Computed properties of V2Al3 (P4/m)

V2Al3 was built from Ti2Al3 (P4/m; itself a constructed crystal) by replacing Ti by V.

How was it computed?
Structure relaxed by r2SCAN in our DFT code. Relaxed separately: the hybrid HSE06 (our DFT code) and PBEsol (our DFT code).

Computing times, on virtual CPUs of a shared AMD EPYC server
Method | k-points | One run
r2SCAN (our DFT code) | 5×5×8 | 36 s on 1 CPU
PBEsol (our DFT code) | 5×5×8 | 19 s on 1 CPU
MS-B86bl (VASP) | 5×5×8 | not given
LAK (VASP) | 5×5×8 | not given
HSE06 (our DFT code) | 5×5×8 | 46 s on 4 CPUs
PBEsol+DMFT (w2dynamics) | 10×6×6 | not given
One run is the wall time to compute the 10-atom cell from scratch, at fixed geometry with those k-points, plus any analysis of its bands, orbitals and charges, which differs between methods. DMFT's k-points and times are for primitive cells, which can have fewer atoms, and one run covers its bands and all the iterations of its loop.

The resistivity is only the part that phonons cause in a perfect, ordered crystal, by the Boltzmann equation with harmonic phonons and no thermal expansion. In tests, half of 74 compounds measured 1.1 to 2 times r2SCAN's value, or 1.2 to 2.1 times PBEsol's, in part from their defects. A quarter measured more, carbides often several times as much, and a few about a third less than was computed. The mean over directions is the inverse of the mean conductivity, and is near a polycrystal's value. HSE06 tends to make a metal's bands too wide and its moments too large, so a GGA is often nearer to measurement. The density of states is a broadened average over interpolated bands, and can be 20% or more from the value at the Fermi level itself.

Where are the atoms?
{"space_group": "P4/m (No. 83)", "abc_angstrom": [6.037, 6.037, 3.91], "angles": [90, 90, 90], "sites": [["Al", "1a", 0, 0, 0], ["Al", "1d", 0.5, 0.5, 0.5], ["Al", "4k", 0.3111, 0.1015, 0.5], ["V", "4j", 0.2, 0.3831, 0]]}

What does the calculation predict?
Property | r2SCAN | HSE06 | PBEsol
Formation energy (eV/atom) | −0.267 | −0.292 | −0.203
Volume per atom (Å³) | 14.25 | 14.14 | 14.13
Resistivity from phonons at 300 K (mean over directions), in μΩ cm | 36.4 | n/a | 39.3
Bulk modulus (GPa) | n/a | n/a | 141
Density of states at E_F (states/eV per atom) | 0.61 | 0.43 | 0.69
Shear modulus (GPa) | n/a | n/a | 80

It has no band gap in r2SCAN, and the states at the Fermi level are mainly V d. It has none in HSE06 either. Dynamical mean-field theory (PBEsol+DMFT in w2dynamics; U = 4.9 eV and J = 0.64 eV on V d) describes the paramagnet at 600 K. Such results depend on U and J. The paramagnet is a Fermi liquid. It has a mass enhancement of 1.4 and no large unscreened d moment.

What is known of its stability?
At 0 K, r2SCAN finds no imaginary vibration in a supercell of 120 atoms.